Relaxed surfaces of ZrTi6Sn4 (P63/mmc)

Miller indices refer to the conventional cell with roughly a = 9.2 Å, c = 5.8 Å. A slab's termination, or an adsorbate's site, needn't be the most stable one. Unless it was free, the lattice is the bulk crystal's, which may come from another functional.

A (10-10) slab (16 Sn, 24 Ti and 4 Zr atoms, net moment 3.7 μB), relaxed in r2SCAN+rVV10:
44
Lattice="5.7429 0 0 0 9.2558 0 0 0 31.0315" pbc="T T F"
Ti 0.01 2.332 7.765
Ti 2.862 2.332 7.765
Sn 4.307 4.673 8.453
Sn 4.307 0.001 8.752
Ti 1.436 4.634 8.844
Sn 1.436 7.186 9.974
Ti 4.307 6.934 10.097
Sn 1.436 2.11 10.167
Ti 4.307 2.348 10.209
Zr 0.005 4.646 11.465
Zr 2.866 4.646 11.465
Ti 0.011 9.227 11.5
Ti 2.861 9.227 11.5
Ti 1.436 6.883 12.803
Ti 1.436 2.372 12.888
Sn 4.307 7.178 12.945
Sn 4.307 2.044 13.006
Ti 4.307 4.631 14.103
Sn 1.436 9.244 14.188
Sn 1.436 4.636 14.478
Ti 0.005 2.317 15.533
Ti 2.866 2.317 15.533
Ti 2.877 6.944 15.501
Ti 5.738 6.944 15.501
Sn 4.307 0.009 16.555
Sn 4.307 4.608 16.843
Ti 1.436 0.005 16.928
Sn 1.436 6.668 18.025
Sn 1.436 2.536 18.096
Ti 4.307 6.988 18.139
Ti 4.307 2.253 18.238
Ti 2.872 4.595 19.542
Ti 5.742 4.595 19.542
Zr 2.878 0.014 19.566
Zr 5.736 0.014 19.566
Ti 1.436 6.984 20.821
Ti 1.436 2.271 20.949
Sn 4.307 6.733 20.855
Sn 4.307 2.555 21.06
Ti 4.307 9.246 22.177
Sn 1.436 4.623 22.251
Sn 1.436 0.022 22.588
Ti 2.876 6.923 23.26
Ti 5.738 6.923 23.26

A (10-12) slab (32 Sn, 48 Ti and 8 Zr atoms, net moment 15.8 μB), relaxed in r2SCAN+rVV10 with the first 34 atoms held:
88
Lattice="9.2558 0 0 0 17.0291 0 0 0 25.8129" pbc="T T F"
Sn 2.573 3.819 11.054
Sn 6.683 3.819 11.054
Ti 2.369 12.163 11.115
Ti 6.887 12.163 11.115
Ti 2.314 6.678 11.555
Ti 6.942 6.678 11.555
Ti 2.314 15.193 11.555
Ti 6.942 15.193 11.555
Ti 2.259 1.193 11.995
Ti 6.997 1.193 11.995
Sn 2.055 9.537 12.056
Sn 7.2 9.537 12.056
Ti 4.628 8.48 12.434
Sn 4.628 16.935 12.456
Sn 0 16.654 12.557
Zr 0 2.905 12.906
Ti 4.628 2.905 12.906
Ti 0 11.42 12.906
Zr 4.628 11.42 12.906
Sn 0 6.186 13.256
Sn 4.628 5.905 13.357
Ti 4.628 14.359 13.378
Ti 2.259 4.617 13.818
Ti 6.997 4.617 13.818
Sn 2.055 13.302 13.757
Sn 7.2 13.302 13.757
Ti 2.314 7.647 14.258
Ti 6.942 7.647 14.258
Ti 2.314 16.161 14.258
Ti 6.942 16.161 14.258
Ti 2.369 10.676 14.698
Ti 6.887 10.676 14.698
Sn 2.573 1.991 14.759
Sn 6.683 1.991 14.759
Zr 0.004 0.968 7.548
Ti 4.61 1.34 7.678
Sn 9.246 4.009 7.704
Sn 4.632 4.215 8.081
Ti 4.594 12.497 8.126
Sn 2.103 11.296 8.278
Sn 7.126 11.325 8.279
Ti 2.331 2.727 8.461
Ti 6.916 2.727 8.46
Ti 2.148 5.677 8.868
Ti 7.112 5.688 8.885
Ti 2.236 14.064 9.004
Ti 7.06 14.101 9.016
Sn 2.5 0.009 9.202
Sn 6.725 0.01 9.205
Ti 2.388 8.772 9.394
Ti 6.845 8.798 9.363
Sn 4.623 7.146 9.728
Sn 9.236 7.52 9.704
Ti 9.237 16.025 9.812
Ti 9.239 10.46 10.104
Ti 4.621 1.842 10.223
Zr 0.001 1.88 10.195
Zr 4.625 10.448 10.185
Ti 0 4.898 10.584
Sn 4.634 13.787 10.579
Sn 9.254 13.435 10.712
Sn 9.25 9.374 15.07
Ti 0.01 0.981 15.162
Sn 4.631 9.057 15.209
Ti 4.634 3.964 15.628
Zr 4.629 12.395 15.625
Zr 9.253 3.914 15.663
Ti 9.245 12.298 15.694
Sn 0.011 15.388 15.944
Ti 9.253 6.804 16.035
Sn 4.621 15.704 16.112
Ti 2.359 14.074 16.458
Ti 6.906 14.107 16.462
Sn 2.534 5.79 16.556
Sn 6.722 5.787 16.571
Ti 7.066 8.749 16.788
Ti 2.209 8.767 16.801
Ti 2.137 0.114 16.945
Ti 7.116 0.104 16.951
Ti 2.335 3.102 17.302
Ti 6.927 3.081 17.3
Sn 4.625 1.584 17.569
Sn 7.085 11.571 17.643
Ti 4.611 10.309 17.651
Sn 2.146 11.571 17.657
Sn 0.003 1.765 18.022
Ti 9.226 13.513 18.012
Zr 4.635 13.449 18.24

A (30-31) slab (40 Sn, 60 Ti and 10 Zr atoms, net moment 11.9 μB), relaxed in r2SCAN+rVV10 with the first 48 atoms held:
110
Lattice="9.2558 0 0 4.6279 19.0021 0 0 0 28.5172" pbc="T T F"
Zr 4.628 4.429 11.875
Ti 9.256 4.429 11.875
Ti 6.942 13.93 11.875
Ti 11.57 13.93 11.875
Sn 4.628 12.191 12.21
Sn 7.2 8.961 12.345
Sn 11.311 8.961 12.345
Ti 9.256 18.426 12.423
Ti 2.369 2.577 12.452
Ti 6.887 2.577 12.452
Sn 9.256 12.065 12.48
Zr 4.628 7.032 13.086
Ti 9.256 7.032 13.086
Ti 6.942 16.534 13.086
Ti 11.57 16.534 13.086
Sn 9.256 2 13.692
Ti 6.887 11.488 13.721
Ti 11.625 11.488 13.721
Ti 4.628 14.641 13.749
Sn 2.055 5.104 13.827
Sn 7.2 5.104 13.827
Sn 4.628 1.874 13.962
Ti 2.314 0.135 14.297
Ti 6.942 0.135 14.297
Zr 4.628 9.636 14.297
Ti 9.256 9.636 14.297
Sn 4.628 17.398 14.632
Ti 4.628 4.631 14.845
Sn 7.2 14.168 14.768
Sn 11.311 14.168 14.768
Ti 2.369 7.784 14.874
Ti 6.887 7.784 14.874
Sn 9.256 17.272 14.903
Ti 2.314 2.738 15.509
Ti 6.942 2.738 15.509
Zr 4.628 12.239 15.509
Ti 9.256 12.239 15.509
Sn 9.256 7.207 16.114
Ti 6.887 16.695 16.143
Ti 11.625 16.695 16.143
Ti 9.256 0.846 16.172
Sn 7.2 10.311 16.25
Sn 11.311 10.311 16.25
Sn 4.628 7.081 16.385
Ti 2.314 5.342 16.72
Ti 6.942 5.342 16.72
Zr 4.628 14.843 16.72
Ti 9.256 14.843 16.72
Sn 6.832 17.654 7.606
Sn 11.662 17.655 7.634
Zr 9.25 15.654 8.141
Ti 4.617 15.743 8.317
Ti 1.812 1.174 8.928
Ti 7.449 1.19 8.916
Sn 4.625 10.953 8.947
Sn 6.668 13.635 8.928
Sn 11.851 13.605 8.913
Sn 9.255 10.333 9.365
Ti 4.631 18.076 9.43
Zr 9.242 18.252 9.426
Ti 2.504 8.774 9.524
Ti 6.75 8.753 9.526
Sn 2.176 3.783 9.899
Sn 7.084 3.792 9.899
Sn 4.627 6.791 9.859
Sn 9.261 7.06 9.973
Ti 9.26 13.294 9.979
Ti 7.053 16.241 10.025
Ti 11.45 16.19 10.029
Zr 4.636 1.809 10.572
Ti 6.985 11.35 10.618
Ti 11.522 11.344 10.624
Ti 9.254 1.871 10.781
Ti 2.289 6.308 11.246
Ti 6.978 6.323 11.25
Ti 4.623 9.423 11.263
Sn 4.632 15.765 11.272
Sn 6.711 18.884 11.379
Sn 11.795 18.877 11.361
Sn 9.252 15.651 11.616
Sn 9.267 3.695 16.768
Sn 2.556 0.401 17.147
Sn 6.725 0.395 17.189
Ti 4.598 9.769 17.248
Ti 6.835 13.028 17.334
Ti 11.666 13.014 17.347
Sn 4.651 3.611 17.429
Ti 9.26 17.489 17.832
Ti 2.366 7.904 17.945
Ti 6.946 7.891 17.945
Zr 4.636 17.502 18.046
Ti 2.092 2.946 18.436
Sn 9.248 12.342 18.412
Ti 7.225 2.963 18.458
Ti 9.025 5.859 18.603
Sn 7.178 15.632 18.75
Sn 11.366 15.615 18.762
Sn 4.648 12.109 18.918
Ti 4.608 1.167 18.975
Zr 9.266 1.039 19.122
Ti 11.446 10.506 19.14
Ti 7.119 10.47 19.161
Sn 9.29 8.62 19.419
Ti 4.66 14.801 19.635
Ti 11.143 18.344 19.703
Ti 7.325 18.371 19.664
Sn 4.656 8.974 19.864
Ti 11.365 13.049 20.089
Ti 7.104 13.11 20.084
Ti 9.122 11.088 20.871

A (0001) slab (16 Sn, 24 Ti and 4 Zr atoms, net moment 7.4 μB), relaxed in r2SCAN+rVV10 with the first 22 atoms held:
44
Lattice="9.2558 0 0 -4.6279 8.0158 0 0 0 25.0501" pbc="T T F"
Zr 0 0 10.371
Ti 4.628 0 10.371
Ti -2.314 4.008 10.371
Ti 2.314 4.008 10.371
Ti 2.259 1.304 11.807
Ti 6.997 1.304 11.807
Sn 4.628 2.672 11.807
Sn 0 2.97 11.807
Ti 4.628 5.408 11.807
Sn -2.055 6.531 11.807
Sn 2.055 6.531 11.807
Zr 0 0 13.243
Ti 4.628 0 13.243
Ti -2.314 4.008 13.243
Ti 2.314 4.008 13.243
Sn 2.573 1.485 14.679
Sn 6.683 1.485 14.679
Ti 0 2.608 14.679
Sn 4.628 5.045 14.679
Sn 0 5.344 14.679
Ti -2.369 6.712 14.679
Ti 2.369 6.712 14.679
Zr -4.598 7.999 7.525
Ti -2.046 4.161 7.718
Ti 2.028 4.173 7.687
Ti 0.001 7.707 7.718
Sn 2.549 1.475 8.8
Sn 6.692 1.48 8.786
Sn 4.625 5.07 8.8
Ti -0.013 2.609 9.021
Ti -2.353 6.703 8.987
Ti 2.362 6.723 9.021
Sn 0.006 5.34 9.189
Zr 9.252 0.002 16.166
Ti -2.272 4.028 16.175
Ti 2.267 4.035 16.17
Ti 0.004 7.969 16.175
Sn 4.613 2.68 17.354
Ti 2.262 1.294 17.465
Ti 6.989 1.309 17.452
Ti 4.638 5.41 17.465
Sn 0.002 2.896 17.591
Sn -2.107 6.56 17.584
Sn 2.12 6.566 17.591

A (11-21) slab (24 Sn, 36 Ti and 6 Zr atoms, net moment 7.9 μB), relaxed in r2SCAN+rVV10 with the first 28 atoms held:
66
Lattice="10.8927 0 0 -0.9047 10.8551 0 0 0 26.9126" pbc="T T F"
Ti -0.148 1.765 11.348
Sn 5.299 1.813 11.305
Sn -0.38 7.038 11.305
Ti 4.893 7.244 11.262
Ti 6.407 10.815 11.305
Sn 6.813 5.21 11.506
Ti 4.089 4.444 12.206
Ti 9.536 4.444 12.206
Ti 3.637 9.872 12.206
Zr 9.083 9.872 12.206
Sn 1.366 3.678 12.905
Ti 3.286 1.645 13.149
Sn 8.559 1.851 13.107
Sn 2.88 7.076 13.107
Ti 8.326 7.123 13.064
Ti 0.867 8.928 13.107
Sn 6.14 8.867 13.308
Zr 0.609 0.662 14.007
Ti 6.056 0.662 14.007
Ti 0.157 6.09 14.007
Ti 5.603 6.09 14.007
Sn 5.066 3.312 14.707
Ti 10.34 3.251 14.908
Sn 8.326 5.103 14.908
Sn 2.647 10.329 14.908
Ti 7.921 10.535 14.865
Ti 2.88 5.056 14.951
Sn 9.84 8.501 15.11
Sn 8.787 7.457 7.502
Sn 7.271 3.795 7.793
Ti 6.979 9.505 7.92
Zr 5.995 6.589 8.529
Ti 0.404 6.589 8.659
Ti 6.585 1.161 8.801
Sn 9.366 0.419 9.345
Ti -0.604 9.092 9.435
Sn 4.641 9.34 9.414
Sn -0.015 3.782 9.528
Ti 8.797 5.556 9.515
Ti 5.22 3.945 9.575
Sn 3.047 5.612 9.58
Ti 2.663 2.815 10.445
Ti 8.045 2.787 10.388
Zr 7.568 8.2 10.374
Ti 2.181 8.18 10.453
Sn 1.111 10.843 11.029
Zr 2.159 2.318 15.818
Ti 7.551 2.254 15.849
Ti 7.16 7.638 15.807
Ti 1.691 7.701 15.83
Ti 4.929 1.29 16.639
Sn 4.454 7.032 16.565
Ti 6.319 4.911 16.746
Sn 0.71 5.11 16.719
Ti 0.542 10.382 16.743
Sn 5.885 10.137 16.789
Sn 10.073 1.29 16.922
Ti 9.065 3.973 17.394
Ti 8.68 9.411 17.5
Zr 3.687 4.002 17.582
Ti 3.03 9.471 17.657
Ti 2.397 6.522 18.339
Ti 0.882 2.911 18.405
Sn 0.35 8.289 18.592
Sn 3.127 1.247 18.721
Ti 0.598 0.115 19.139
